Relaxed point defects in SnNbO4 (Cm)

Each is one defect in a periodic cell, named by the atoms that it adds and removes. Nearby atoms may have rearranged, and its site needn't be the most stable one. Unless it was free, the lattice is the bulk crystal's, which may come from another functional.

One interstitial O atom (Nb12O49Sn12, charge -2), loosely relaxed in r2SCAN:
73
Lattice="6.3296 -5.7474 6.2455 6.3296 5.7474 6.2455 -6.8898 -5.7474 6.2954" pbc="T T T"
O 1.164 -1.981 2.965
Nb 1.867 0.31 3.076
O 2.985 1.925 3.147
Sn -1 -1.906 3.19
O 3.615 -0.421 3.838
O 1.563 -3.874 5.135
O 1.642 0.212 5.089
O -0.955 -1.961 5.229
O -2.976 -3.842 5.772
O 3.867 1.903 5.755
Nb 3.467 -3.838 6.004
O 3.485 -1.92 5.992
Nb 3.527 -0.012 5.994
Sn -0.235 0.003 6.191
Sn -6.784 -5.756 6.334
Sn -0.259 -3.846 6.285
Sn 6.323 1.913 6.254
O 4.641 -3.843 7.541
O 4.766 -0.015 7.542
O 4.768 3.816 7.539
O -4.45 -5.928 7.575
O -1.893 -5.714 7.575
O 2.123 -3.82 7.633
O -1.866 -1.969 7.562
O 2.195 0.058 7.584
O 7.129 -3.794 8.712
O 0.853 -5.753 9.233
O 0.837 -1.913 9.221
O 7.469 -0.025 9.225
Nb 1.494 -7.663 9.33
Nb 8.136 -2.132 9.324
Nb 1.475 -0.012 9.329
Nb 8.046 1.902 9.35
O -0.686 -7.676 9.426
Sn 5.173 -3.853 9.422
Nb 1.421 -3.831 9.363
Sn 5.29 -0.027 9.448
Sn -1.405 -5.771 9.486
O 5.971 -5.738 9.533
Sn -1.432 -1.904 9.481
O 5.862 1.897 9.451
O -0.758 -3.836 9.582
O 5.895 -1.944 9.652
O 3.316 -7.611 10.023
O 3.295 -0.073 10.027
O 3.249 -3.86 10.058
O 9.92 -1.477 10.076
O 9.901 1.912 10.061
O 7.978 -2.183 11.329
O 1.311 -7.672 11.379
O 1.303 -3.798 11.417
O 1.31 -0.014 11.375
O -1.279 -9.566 11.521
O -1.21 -5.829 11.527
O 5.356 -3.885 11.46
O -1.237 -1.862 11.518
O 5.338 0.06 11.487
O 3.484 -5.748 12.019
O 3.515 -1.94 12.011
Nb 9.855 -1.923 12.234
O 9.818 -0.016 12.247
Nb 3.203 -7.668 12.307
Nb 3.186 -3.853 12.329
Nb 3.201 -0.025 12.307
Sn 6.055 -1.969 12.394
Sn -0.45 -7.667 12.584
O 1.918 -7.513 13.822
O 4.508 -3.82 13.803
O 8.515 -1.978 13.825
O 1.951 -3.901 13.874
O 7.236 -3.836 15.51
O 5.622 -5.738 15.694
Sn 4.957 -3.829 15.723

Sn in place of one Nb atom (Nb11O48Sn13, charge +1), loosely relaxed in r2SCAN:
72
Lattice="6.3296 -5.7474 6.2455 6.3296 5.7474 6.2455 -6.8898 -5.7474 6.2954" pbc="T T T"
O 1.158 -1.967 3.042
Sn -1.025 -1.924 3.183
Sn 1.732 -0.001 3.224
O 3.625 -0.008 3.872
O 1.622 -3.854 5.193
O -0.994 -2.188 5.249
O 1.702 0.008 5.257
O -3.272 -3.855 5.864
O 3.894 -1.971 5.906
O 3.897 1.966 5.904
Nb 3.482 -3.86 6.009
Nb 3.586 -0.002 6.044
Sn -0.257 0.001 6.102
Sn 6.239 -5.747 6.291
Sn -0.179 -3.899 6.326
O -5.155 -5.751 7.472
O 5.092 -4.336 7.5
O 5.097 4.33 7.497
O 2.446 -3.8 7.645
O -1.887 -2.096 7.55
O 2.261 -0.006 7.638
O 4.812 -0.003 7.574
O -2.347 -5.745 7.683
O 0.825 -5.749 9.054
O 0.875 -1.956 9.189
Nb 1.47 -7.648 9.343
Nb 1.47 -3.851 9.343
O 7.487 -3.783 9.285
O 5.887 -1.89 9.342
Nb 8.099 -1.905 9.297
Nb 1.431 -0.003 9.304
O 7.513 -0.002 9.348
O 5.888 1.887 9.341
Nb 8.099 1.902 9.299
Sn 5.305 -3.828 9.429
Sn -1.369 -1.911 9.442
Sn -1.392 -5.75 9.466
Sn 5.187 -0.002 9.516
O -0.735 -7.666 9.624
O -0.735 -3.834 9.627
O 5.894 -5.75 9.947
O 3.344 -7.671 10.028
O 3.344 -3.826 10.03
O 9.908 -2.024 10.018
O 9.908 2.018 10.019
O 3.192 -0.003 10.149
O 1.369 -7.497 11.307
O 1.368 -3.997 11.308
O 1.033 -0.005 11.337
O 7.951 -1.897 11.438
O -1.218 -9.796 11.479
O -1.192 -5.752 11.536
O 5.337 -3.566 11.495
O -1.216 -1.702 11.479
O 5.337 -0.001 11.555
O 10.01 -0.003 11.906
O 3.55 -5.749 12.109
O 3.064 -1.896 12.113
Nb 3.269 -7.69 12.251
Nb 3.268 -3.808 12.253
Nb 9.81 -1.893 12.253
Nb 2.87 -0.001 12.37
Sn -0.488 -7.661 12.469
Sn -0.49 -3.839 12.467
Sn 6.151 -1.851 12.569
O 1.872 -7.544 13.848
O 1.873 -3.955 13.849
O 4.445 -3.658 13.796
O 8.776 -1.953 13.89
O 7.207 -3.797 15.435
O 5.596 -5.751 15.454
Sn 4.962 -3.843 15.689

Sn in place of one Nb atom (Nb11O48Sn13, charge +3), loosely relaxed in r2SCAN:
72
Lattice="6.3296 -5.7474 6.2455 6.3296 5.7474 6.2455 -6.8898 -5.7474 6.2954" pbc="T T T"
O 1.135 -1.992 3.041
Sn -1.059 -1.954 3.139
Sn 1.608 0 3.305
O 3.469 -0.004 4.041
O 1.676 -3.959 5.114
O -0.959 -2.012 5.218
O 1.365 0.002 5.405
Nb 3.516 -3.845 5.948
O -2.969 -3.873 5.969
O 3.835 -1.952 5.978
O 3.832 1.947 5.976
Sn -0.167 -3.894 6.242
Nb 3.416 -0.003 6.187
Sn 6.138 -5.751 6.259
O -1.65 -1.466 7.433
O -5.185 -5.747 7.54
O 5.05 -4.303 7.463
O 5.053 4.295 7.462
O 2.394 -3.897 7.588
O 4.681 0.001 7.639
O 2.121 -0.012 7.695
O -2.438 -5.753 7.808
O 0.856 -5.75 9.12
O 7.59 -0.001 9.14
O 0.883 -1.961 9.224
Nb 1.482 -7.644 9.283
Nb 1.48 -3.853 9.283
O 7.464 -3.757 9.287
Nb 8.104 -1.905 9.278
Nb 8.104 1.903 9.278
Sn 5.269 -3.796 9.383
Sn -1.345 -1.907 9.385
Nb 1.412 -0.002 9.427
O -0.757 -7.648 9.48
O -0.761 -3.853 9.48
O 5.886 -1.866 9.456
O 5.888 1.863 9.461
Sn -1.493 -5.751 9.569
Sn 5.137 -0.002 9.572
O 5.812 -5.749 9.8
O 3.317 -7.864 9.998
O 3.315 -3.634 9.997
O 9.944 -2.064 9.986
O 9.945 2.061 9.989
O 3.177 0.001 10.265
O 1.374 -7.483 11.336
O 1.372 -4.011 11.337
O 8.006 -1.791 11.359
O -1.178 -9.636 11.48
O 5.369 -3.737 11.462
O -1.181 -1.867 11.479
O 1.038 -0.011 11.458
O -1.212 -5.75 11.577
O 5.51 -0.003 11.562
O 3.646 -5.747 11.775
O 10.288 -0.003 11.83
Nb 3.194 -7.712 12.216
Sn 5.692 -5.748 12.232
Nb 3.192 -3.786 12.215
O 3.363 -1.878 12.211
Nb 9.845 -1.908 12.193
Sn -0.492 -7.643 12.509
Sn -0.494 -3.856 12.509
Sn 6.161 -1.86 12.489
Nb 2.805 -0.003 12.514
O 4.681 -4.281 13.679
O 2.063 -7.677 13.839
O 2.065 -3.821 13.84
O 8.725 -1.854 13.834
O 7.219 -3.793 15.472
Sn 4.985 -3.846 15.632
O 5.66 -5.749 15.733

Sn in place of one Nb atom (Nb11O48Sn13, charge -1), loosely relaxed in r2SCAN:
72
Lattice="6.3296 -5.7474 6.2455 6.3296 5.7474 6.2455 -6.8898 -5.7474 6.2954" pbc="T T T"
O 1.138 -1.973 2.934
Sn 1.71 -0.001 3.144
Sn -1.073 -1.921 3.209
O 3.601 -0.004 3.825
O 1.598 -3.868 5.133
O -0.955 -1.912 5.244
O 1.588 0.004 5.176
O -2.901 -3.837 5.79
O 3.717 -1.93 5.813
O 3.727 1.924 5.811
Nb 3.497 -3.844 6.043
Nb 3.5 -0.006 6.017
Sn -6.816 -5.752 6.315
Sn -0.269 -3.861 6.255
Sn -0.244 -0.001 6.276
O -4.515 -5.747 7.536
O 4.775 0 7.538
O -1.889 -5.746 7.584
O 2.198 -3.849 7.614
O 4.744 -3.841 7.553
O -1.862 -1.952 7.574
O 2.228 -0.005 7.6
O 4.744 3.842 7.553
O 0.881 -5.75 9.238
O 7.465 -3.775 9.178
O 0.86 -1.925 9.203
O 7.463 -0.001 9.209
Nb 8.062 -1.909 9.349
Nb 1.444 -0.002 9.333
Nb 8.062 1.909 9.35
Nb 1.466 -7.665 9.368
Nb 1.467 -3.834 9.369
O -0.713 -7.659 9.507
Sn -1.381 -5.749 9.49
O 5.893 -5.748 9.495
O -0.714 -3.84 9.515
Sn 5.256 -3.828 9.455
Sn -1.371 -1.925 9.483
O 5.864 -1.903 9.513
Sn 5.199 0.001 9.461
O 5.865 1.903 9.509
O 9.899 -1.949 10.035
O 9.898 1.942 10.036
O 3.294 -7.666 10.055
O 3.293 -3.83 10.056
O 3.254 -0.003 10.054
O 1.26 -0.003 11.335
O 1.314 -7.683 11.399
O 1.314 -3.823 11.399
O 7.929 -1.881 11.378
O -1.235 -9.576 11.514
O -1.213 -5.756 11.526
O 5.375 -3.841 11.491
O -1.234 -1.923 11.514
O 5.371 0 11.487
O 3.453 -5.75 12.029
O 3.428 -1.913 12.038
O 10.045 -0.003 12.007
Nb 3.211 -7.667 12.321
Nb 3.21 -3.831 12.322
Nb 9.828 -1.913 12.287
Nb 3.131 -0.001 12.369
Sn 6.06 -1.889 12.496
Sn -0.523 -7.669 12.558
Sn -0.525 -3.838 12.554
O 4.466 -3.801 13.821
O 1.929 -7.599 13.881
O 1.926 -3.898 13.88
O 8.527 -1.915 13.858
O 7.19 -3.829 15.449
O 5.581 -5.749 15.727
Sn 4.956 -3.825 15.729

Sn in place of one Nb atom (Nb11O48Sn13, charge +2, atomic moments summing to 0.8 μB), loosely relaxed in r2SCAN:
72
Lattice="6.3296 -5.7474 6.2455 6.3296 5.7474 6.2455 -6.8898 -5.7474 6.2954" pbc="T T T"
O 1.15 -1.97 3.011
Sn -1.045 -1.938 3.163
Sn 1.719 -0.002 3.216
O 3.591 -0.002 3.92
O 1.62 -3.848 5.172
O -0.911 -2.075 5.254
O 1.602 -0.002 5.26
O -3.081 -3.867 5.83
O 3.855 -1.961 5.929
O 3.853 1.956 5.931
Nb 3.488 -3.857 5.995
Nb 3.537 -0.001 6.079
Sn 6.225 -5.751 6.315
Sn -0.183 -3.894 6.309
O -5.142 -5.75 7.476
O 5.072 -4.347 7.485
O -1.879 -2.011 7.55
O 5.073 4.341 7.485
O 2.434 -3.823 7.645
O 2.198 -0.003 7.628
O 4.773 -0.004 7.592
O -2.372 -5.749 7.713
O 0.82 -5.748 9.075
O 0.883 -1.962 9.231
Nb 1.482 -7.643 9.338
Nb 1.485 -3.855 9.337
O 7.48 -3.782 9.257
Nb 8.093 -1.908 9.327
Nb 1.43 -0.003 9.317
O 7.537 -0.002 9.301
Nb 8.093 1.904 9.328
Sn 5.286 -3.814 9.408
Sn -1.357 -1.909 9.447
O 5.883 -1.889 9.375
O 5.882 1.884 9.377
Sn -1.413 -5.748 9.492
Sn 5.175 -0.003 9.533
O -0.738 -7.664 9.643
O -0.737 -3.834 9.643
O 5.861 -5.75 9.883
O 3.341 -7.72 10.044
O 3.343 -3.781 10.044
O 9.913 -2.041 10.016
O 9.914 2.034 10.016
O 3.192 -0.003 10.155
O 1.379 -7.447 11.334
O 1.379 -4.045 11.334
O 7.949 -1.903 11.418
O 1.047 -0.003 11.369
O -1.241 -9.818 11.484
O 5.418 -3.675 11.498
O -1.242 -1.683 11.484
O 5.421 -0.002 11.549
O -1.211 -5.748 11.558
O 9.963 -0.002 11.894
O 3.738 -5.749 12.01
Sn 5.933 -5.749 12.121
O 3.249 -1.884 12.075
Nb 9.816 -1.893 12.242
Nb 3.22 -7.7 12.302
Nb 3.221 -3.8 12.302
Nb 2.858 -0.003 12.394
Sn -0.492 -7.635 12.465
Sn -0.491 -3.862 12.466
Sn 6.145 -1.857 12.555
O 1.88 -7.565 13.838
O 1.882 -3.938 13.839
O 4.453 -3.738 13.795
O 8.762 -1.927 13.891
O 5.621 -5.75 15.428
O 7.213 -3.79 15.48
Sn 4.974 -3.844 15.693

Sn in place of one O atom (Nb12O47Sn13, charge +2), loosely relaxed in r2SCAN:
72
Lattice="6.3296 -5.7474 6.2455 6.3296 5.7474 6.2455 -6.8898 -5.7474 6.2954" pbc="T T T"
O 1.156 -1.93 3.132
Sn -1.12 -1.956 3.21
Nb 1.651 0.019 3.389
O 3.542 0.089 3.71
O 1.555 -3.965 5.138
O -1.038 -2.149 5.24
O 1.599 0.098 5.241
O 3.475 -1.928 5.802
O 3.679 1.922 5.938
O -3.196 -3.79 6.028
Nb 3.401 -3.79 6.001
Nb 3.571 -0.004 6.06
Sn -0.152 -3.775 6.39
Sn 5.853 -5.609 6.452
O 4.785 -4.071 7.543
O 4.789 -0.116 7.511
O 4.771 4.136 7.548
O -1.903 -5.639 7.56
O 2.247 -3.808 7.621
O -1.814 -1.76 7.552
O 2.204 -0.061 7.665
O 0.834 -5.751 9.125
O 7.499 -3.881 9.103
O 7.499 -0.03 9.193
O 5.924 1.911 9.248
Nb 1.449 -7.665 9.327
Nb 8.079 -1.955 9.262
O 0.871 -1.942 9.304
Nb 8.089 1.873 9.346
O -0.729 -7.69 9.403
Sn -1.374 -5.76 9.449
Nb 1.444 -3.847 9.365
O 5.911 -1.942 9.446
Nb 1.509 -0.006 9.39
Sn 5.338 -0.006 9.393
Sn 5.224 -3.833 9.462
Sn -1.375 -1.909 9.478
O 5.835 -5.763 9.635
O -0.729 -3.834 9.628
O 3.264 -7.799 10.048
O 3.296 -3.718 10.041
O 9.871 -2.046 9.993
O 3.409 0.124 9.993
O 9.893 1.938 10.04
O 7.931 -1.881 11.333
O 1.322 -7.429 11.36
O 1.394 -4.071 11.37
O 1.524 -0.146 11.424
O -1.326 -9.489 11.534
O -1.347 -5.908 11.482
O 5.344 -3.727 11.501
O -1.395 -1.891 11.509
O 5.44 0.053 11.457
O 3.66 -5.761 11.921
O 10.12 0.016 11.973
Nb 3.453 0.114 12.119
Nb 3.193 -7.632 12.25
Nb 3.273 -3.85 12.232
O 3.355 -1.939 12.192
Nb 9.784 -1.933 12.206
Sn -0.46 -7.624 12.533
Sn -0.459 -3.697 12.474
Sn 6.171 -1.934 12.535
Sn 5.855 -5.762 12.694
Sn 1.285 -1.374 13.204
O 4.518 -4.057 13.806
O 8.542 -1.938 13.832
O 1.953 -7.543 13.854
O 1.95 -3.833 13.908
O 7.229 -3.838 15.566
Sn 4.964 -3.854 15.737
O 5.667 -5.75 15.762

Sn in place of one O atom (Nb12O47Sn13, charge +4), loosely relaxed in r2SCAN:
72
Lattice="6.3296 -5.7474 6.2455 6.3296 5.7474 6.2455 -6.8898 -5.7474 6.2954" pbc="T T T"
O 1.206 -1.94 3.063
Sn -1.09 -1.984 3.223
Nb 1.632 -0.011 3.404
O 1.571 -3.919 5.159
O 1.512 0.164 5.221
O -0.949 -2.022 5.256
O 3.834 1.854 5.733
O -2.979 -3.826 5.784
O 3.483 -1.82 5.753
Nb 3.363 -3.707 6.021
Sn 6.005 1.627 6.201
Nb 3.332 0.018 6.259
Sn -0.169 -3.744 6.377
Sn 5.949 -5.327 6.474
O -2.031 -5.639 7.52
O 4.759 -3.839 7.534
O 4.795 0.058 7.516
O 4.763 3.784 7.544
O 2.202 -3.621 7.638
O -1.785 -1.807 7.575
O 2.119 0.042 7.695
O 7.48 -3.912 9.105
O 0.894 -5.685 9.234
O 7.561 -0.067 9.197
O -0.677 -7.632 9.297
Nb 8.119 -1.99 9.319
O 0.851 -1.856 9.342
Nb 8.123 1.872 9.329
Nb 1.502 -7.615 9.356
O 5.811 -5.79 9.412
Sn -1.382 -5.74 9.396
Nb 1.446 -3.793 9.395
Sn 5.388 -0.039 9.4
O 5.968 1.881 9.351
Sn 5.233 -3.848 9.464
O 5.951 -1.96 9.513
Sn -1.356 -1.869 9.516
Nb 1.461 0.044 9.543
O -3.424 -5.78 9.64
O -0.74 -3.824 9.568
O 3.417 -0.101 9.936
O 9.917 -1.801 10.049
O 3.298 -7.697 10.066
O 3.295 -3.871 10.068
O 9.91 1.921 10.065
O 1.32 -7.501 11.409
O -1.371 -5.906 11.408
O 1.371 -3.638 11.428
O 8.012 -2.156 11.365
O 5.459 0.036 11.441
O -1.297 -9.327 11.525
O 5.328 -3.815 11.499
O -1.253 -1.903 11.541
O 1.532 -0.021 11.51
O 3.532 -5.794 12.069
Nb 3.559 0.015 12.056
O 10.168 0.067 12.115
Nb 3.323 -3.896 12.245
Nb 3.174 -7.713 12.299
O 3.25 -1.921 12.28
Nb 9.88 -1.89 12.256
Sn 6.257 -2.062 12.531
Sn -0.459 -7.57 12.562
Sn 0.945 -1.875 12.747
Sn 5.832 -5.856 12.787
O 4.541 -3.995 13.809
O 8.524 -1.857 13.828
O 1.99 -7.846 13.887
O 1.949 -3.817 13.884
O 7.271 -3.796 15.606
Sn 4.969 -3.772 15.732
O 5.648 -5.676 15.84

Sn in place of one O atom (Nb12O47Sn13, charge +6), loosely relaxed in r2SCAN:
72
Lattice="6.3296 -5.7474 6.2455 6.3296 5.7474 6.2455 -6.8898 -5.7474 6.2954" pbc="T T T"
O 1.3 -1.967 3.094
Sn -1.156 -2.018 3.304
Nb 1.644 -0.048 3.47
O 1.585 -3.905 5.182
O -0.9 -2.073 5.31
O 1.537 0.048 5.309
O 3.49 -1.863 5.641
O 3.913 1.819 5.777
O -3.383 -3.817 5.852
Nb 3.361 -3.737 5.971
Nb 3.461 -0.031 6.181
Sn 6.107 -5.286 6.334
Sn 6.285 -1.859 6.278
Sn -0.124 -3.728 6.418
O 5.191 -3.388 7.447
O 5.105 -0.52 7.446
O -2.025 -5.432 7.514
O 4.69 3.691 7.624
O 2.463 -3.714 7.655
O -2.272 -1.987 7.704
O 2.414 0.11 7.711
O -0.685 -7.62 9.125
O 0.797 -1.863 9.135
O 0.856 -5.617 9.237
O 7.506 -3.922 9.239
O 5.991 1.894 9.192
Nb 1.469 -7.6 9.331
O 5.833 -5.84 9.337
Nb 1.471 -3.764 9.328
O 7.563 -0.078 9.331
Nb 8.15 1.857 9.3
Sn -1.379 -5.738 9.36
Sn 5.299 -3.849 9.409
Nb 1.478 0.031 9.444
Sn 5.401 -0.022 9.38
Nb 8.108 -1.984 9.514
Sn -1.379 -1.845 9.523
O -3.404 -5.735 9.727
O -0.791 -3.815 9.816
O 5.965 -1.933 9.887
O 3.451 -0.079 9.942
O 3.355 -3.864 10.023
O 9.939 1.782 10.023
O 9.888 -1.665 10.076
O 3.202 -7.701 10.18
O 1.447 -3.501 11.346
O -1.232 -9.238 11.443
O 1.064 -7.41 11.389
O -1.375 -6.026 11.398
O 1.52 -0.145 11.379
O 5.39 0.411 11.428
O 5.372 -4.043 11.472
O 8.085 -2.343 11.477
O -1.259 -1.844 11.578
Nb 3.541 0.088 12.049
O 3.387 -5.837 12.133
Sn -0.732 -4.04 12.211
Nb 3.353 -3.937 12.18
O 3.368 -1.882 12.304
Nb 9.937 -1.89 12.348
O 10.286 0.109 12.283
Nb 2.833 -7.727 12.44
Sn 6.186 -2.13 12.424
Sn 5.843 -5.902 12.721
Sn 1.111 -1.849 12.852
O 4.584 -3.977 13.734
O 1.217 -7.761 13.768
O 1.935 -3.81 13.834
O 8.502 -1.697 13.852
O 7.278 -3.809 15.53
Sn 4.98 -3.765 15.655
O 5.636 -5.671 15.86

Sn in place of one O atom (Nb12O47Sn13, charge -2), loosely relaxed in r2SCAN:
72
Lattice="6.3296 -5.7474 6.2455 6.3296 5.7474 6.2455 -6.8898 -5.7474 6.2954" pbc="T T T"
O 1.198 -1.927 3.065
Nb 1.76 0 3.127
Sn -1.191 -1.903 3.239
O -3.082 -2.675 3.753
O 3.601 0.006 3.845
O 1.599 -3.859 5.176
O 1.604 -0.006 5.174
O -0.913 -1.93 5.267
O 3.653 -1.918 5.831
O 3.668 1.917 5.846
O -2.752 -3.905 5.981
Nb 3.514 -3.839 6.038
Nb 3.514 -0.003 6.069
Sn -0.219 -3.834 6.305
Sn 6.321 -1.943 6.298
Sn -0.195 0.011 6.33
Sn 6.312 1.945 6.306
O 4.786 -3.81 7.531
O 4.807 3.829 7.527
O -4.457 -5.834 7.639
O -1.891 -5.76 7.62
O 2.228 -3.945 7.627
O -1.982 -1.675 7.567
O 4.795 -0.017 7.575
O 2.269 0.004 7.652
O 0.684 -5.76 9.151
O 7.62 -3.82 9.249
O 0.803 -1.861 9.167
O 7.468 0.007 9.232
O 6.067 -5.726 9.271
Nb 1.471 -7.657 9.359
Nb 1.463 -3.865 9.36
Nb 8.06 -1.919 9.382
Nb 1.487 -0.009 9.395
Nb 8.04 1.931 9.392
O -0.753 -7.702 9.497
Sn -1.366 -5.757 9.51
O -0.749 -3.811 9.496
Sn 5.129 -3.835 9.487
Sn -1.367 -1.904 9.452
O 5.921 -1.944 9.481
Sn 5.256 -0.005 9.495
O 5.899 1.933 9.476
O 3.249 -3.09 10.003
O 9.904 -1.913 10.039
O 9.891 1.913 10.034
O 3.329 -0.013 10.134
Sn 3.272 -5.739 10.543
O 1.252 -7.782 11.43
O 1.24 -3.666 11.432
O 7.935 -1.884 11.416
O 1.356 -0.028 11.422
O -1.293 -9.532 11.506
O -1.241 -5.756 11.55
O 5.488 -3.839 11.498
O -1.284 -1.965 11.51
O 5.501 0.011 11.524
O 10.068 0.001 12.03
O 3.716 -1.867 12.16
Nb 9.843 -1.907 12.282
Nb 3.105 -7.825 12.35
Nb 3.082 -3.647 12.353
Nb 3.212 -0.021 12.36
Sn 6.107 -1.93 12.547
Sn -0.551 -0.006 12.496
O 4.33 -4.076 13.803
O 1.828 -7.639 13.895
O 1.809 -3.77 13.902
O 8.574 -1.812 13.873
O 7.133 -3.897 15.427
Sn 4.952 -3.857 15.695
O 5.585 -5.751 15.923

Sn in place of one O atom (Nb12O47Sn13, charge +3, atomic moments summing to 0.7 μB), loosely relaxed in r2SCAN:
72
Lattice="6.3296 -5.7474 6.2455 6.3296 5.7474 6.2455 -6.8898 -5.7474 6.2954" pbc="T T T"
O 1.191 -1.902 3.138
Sn -1.121 -1.947 3.21
Nb 1.648 0.039 3.467
O 3.526 0.015 3.668
O 1.554 -3.891 5.146
O -1.035 -2.161 5.24
O 1.559 0.205 5.283
O 3.523 -1.893 5.755
O 3.764 1.907 5.858
O -3.206 -3.809 5.959
Nb 3.41 -3.768 6.003
Nb 3.519 0 6.145
Sn 5.877 -5.57 6.449
Sn -0.156 -3.759 6.396
O 4.8 -4.012 7.529
O 4.809 -0.07 7.523
O 4.758 4.119 7.547
O -2.018 -5.638 7.58
O 2.262 -3.797 7.61
O -1.823 -1.793 7.554
O 2.208 -0.067 7.673
O 0.837 -5.754 9.117
O 7.509 -3.876 9.118
O 7.528 -0.011 9.186
O 5.946 1.93 9.237
Nb 1.454 -7.677 9.327
O 0.868 -1.947 9.292
Nb 8.091 -1.949 9.278
O -0.729 -7.693 9.375
Sn -1.375 -5.774 9.442
Nb 1.446 -3.853 9.352
Nb 1.501 -0.019 9.427
Sn 5.36 0.015 9.411
Nb 8.096 1.892 9.354
Sn 5.23 -3.823 9.46
Sn -1.374 -1.913 9.483
O 5.924 -1.924 9.485
O 5.838 -5.76 9.604
O -0.741 -3.848 9.672
O 3.264 -7.777 10.046
O 3.293 -3.745 10.031
O 9.882 -1.988 10.006
O 3.417 0.085 9.979
O 9.899 1.893 10.037
O 7.952 -1.913 11.349
O 1.309 -7.457 11.363
O 1.387 -4.041 11.373
O 1.516 -0.144 11.432
O -1.311 -9.472 11.521
O -1.305 -5.856 11.479
O 5.332 -3.744 11.502
O -1.356 -1.898 11.512
O 5.438 0.11 11.473
O 3.642 -5.78 11.94
O 10.124 0.032 11.987
Nb 3.472 0.089 12.097
Nb 3.277 -3.872 12.217
O 3.333 -1.948 12.174
Nb 9.818 -1.93 12.226
Nb 3.178 -7.66 12.251
Sn -0.566 -3.857 12.361
Sn -0.463 -7.63 12.542
Sn 6.197 -1.966 12.525
Sn 5.805 -5.786 12.758
Sn 1.267 -1.466 13.203
O 4.491 -4.09 13.805
O 8.531 -1.99 13.825
O 1.947 -7.592 13.852
O 1.939 -3.67 13.891
O 7.232 -3.853 15.572
Sn 4.966 -3.856 15.728
O 5.665 -5.753 15.756

Sn in place of one O atom (Nb12O47Sn13, charge -1, atomic moments summing to 0.9 μB), loosely relaxed in r2SCAN:
72
Lattice="6.3296 -5.7474 6.2455 6.3296 5.7474 6.2455 -6.8898 -5.7474 6.2954" pbc="T T T"
O 1.18 -1.92 3.068
Nb 1.769 0.007 3.103
Sn -1.118 -1.886 3.238
O 3.581 0.03 3.84
O 1.613 -3.867 5.18
O 1.602 -0.003 5.179
O -0.927 -1.848 5.284
O 3.653 -1.914 5.803
O 3.671 1.909 5.834
O -2.871 -3.869 6.014
Nb 3.538 -3.828 6.057
Nb 3.502 -0.002 6.062
Sn -0.202 -3.819 6.279
Sn 6.353 -1.87 6.286
Sn 6.343 1.888 6.285
Sn -0.152 -0.004 6.38
O -4.47 -5.807 7.634
O -1.918 -5.787 7.592
O 2.22 -3.913 7.625
O 4.781 -3.747 7.56
O -1.956 -1.62 7.592
O 4.844 -0.034 7.558
O 4.79 3.768 7.55
O 2.311 0.007 7.665
O 0.583 -5.768 8.972
O 6.078 -5.725 9.242
O 0.819 -1.889 9.214
O 7.48 0.02 9.188
Nb 1.385 -7.632 9.324
Nb 1.375 -3.914 9.313
O 7.549 -3.8 9.264
Nb 8.077 -1.891 9.393
Nb 1.478 -0.014 9.387
Nb 8.058 1.933 9.394
O -0.787 -7.708 9.489
Sn -1.413 -5.762 9.482
O -0.787 -3.815 9.484
Sn 5.277 -3.822 9.472
Sn -1.365 -1.897 9.475
Sn 5.253 0.018 9.484
O 5.9 1.941 9.544
O 5.919 -1.906 9.602
O 9.908 -1.89 10.047
O 9.895 1.885 10.041
O 3.236 -8.171 10.109
O 3.289 -3.428 10.083
O 3.327 -0.004 10.118
Sn 3.282 -5.742 10.331
O 1.289 -7.429 11.391
O 1.282 -3.98 11.385
O 7.954 -1.869 11.429
O 1.359 -0.041 11.41
O -1.277 -9.523 11.524
O -1.261 -5.759 11.525
O 5.428 -3.955 11.51
O -1.267 -1.988 11.524
O 5.458 0.035 11.529
O 3.615 -1.913 12.141
O 10.087 0 12.085
Nb 9.862 -1.918 12.302
Nb 3.215 -0.02 12.327
Nb 3.134 -7.767 12.39
Nb 3.125 -3.72 12.389
Sn 6.106 -1.924 12.503
Sn -0.535 -0.005 12.484
O 4.36 -4.139 13.831
O 1.84 -7.7 13.891
O 1.83 -3.707 13.891
O 8.552 -1.863 13.882
O 7.137 -3.881 15.474
Sn 4.952 -3.875 15.721
O 5.602 -5.758 15.966

Nb in place of one Sn atom (Nb13O48Sn11, charge +1), loosely relaxed in r2SCAN:
72
Lattice="6.3296 -5.7474 6.2455 6.3296 5.7474 6.2455 -6.8898 -5.7474 6.2954" pbc="T T T"
O 1.152 -1.914 2.958
Nb 1.737 0.002 3.087
Sn -1.088 -1.921 3.204
O 3.617 -0.001 3.73
O 1.599 -3.819 5.141
O 1.627 0.003 5.104
O -0.961 -1.935 5.24
O 3.732 1.908 5.749
O 3.725 -1.908 5.752
O -2.932 -3.838 5.856
Nb 3.498 -3.829 6.04
Nb 3.5 -0.003 6.057
Sn -0.245 0 6.246
Sn -0.236 -3.814 6.266
O 4.77 -3.808 7.536
O 4.771 3.81 7.536
O -4.439 -5.748 7.612
O 2.224 -3.84 7.621
O -1.848 -1.927 7.568
O 2.179 -0.003 7.599
O 4.723 0.003 7.567
O -1.945 -5.749 7.675
O 0.865 -5.748 9.231
O 7.479 -3.832 9.201
O 0.846 -1.927 9.216
O 7.478 0 9.234
Nb 8.074 -1.911 9.347
Nb 1.432 -0.001 9.338
Nb 8.074 1.914 9.347
Nb 1.477 -7.665 9.367
Nb -1.373 -5.75 9.446
Nb 1.476 -3.83 9.367
O -0.735 -7.622 9.499
O 5.889 -5.747 9.48
O -0.737 -3.875 9.502
Sn 5.24 -3.824 9.45
Sn -1.374 -1.917 9.476
O 5.89 -1.906 9.511
Sn 5.229 0.002 9.476
O 5.891 1.909 9.509
O 9.896 -1.905 10.036
O 3.261 -0.001 10.046
O 9.896 1.908 10.037
O 3.292 -7.684 10.065
O 3.291 -3.811 10.065
O 1.309 -7.661 11.391
O 1.309 -3.837 11.391
O 7.929 -1.934 11.387
O 1.291 -0.003 11.376
O -1.228 -9.55 11.5
O -1.258 -5.752 11.497
O 5.367 -3.814 11.486
O -1.228 -1.946 11.5
O 5.295 0 11.527
O 10.088 -0.001 12.023
O 3.432 -5.748 12.05
O 3.397 -1.911 12.102
Nb 3.145 0 12.249
Nb 3.209 -7.659 12.32
Nb 3.209 -3.837 12.319
Nb 9.828 -1.925 12.284
Sn 6.092 -1.935 12.512
Sn -0.56 -0.002 12.539
Sn -0.521 -7.666 12.554
Sn -0.525 -3.835 12.554
O 4.481 -3.82 13.814
O 1.92 -7.648 13.887
O 1.919 -3.852 13.887
O 8.554 -1.914 13.866
O 7.177 -3.822 15.462
O 5.6 -5.747 15.743
Sn 4.956 -3.829 15.722
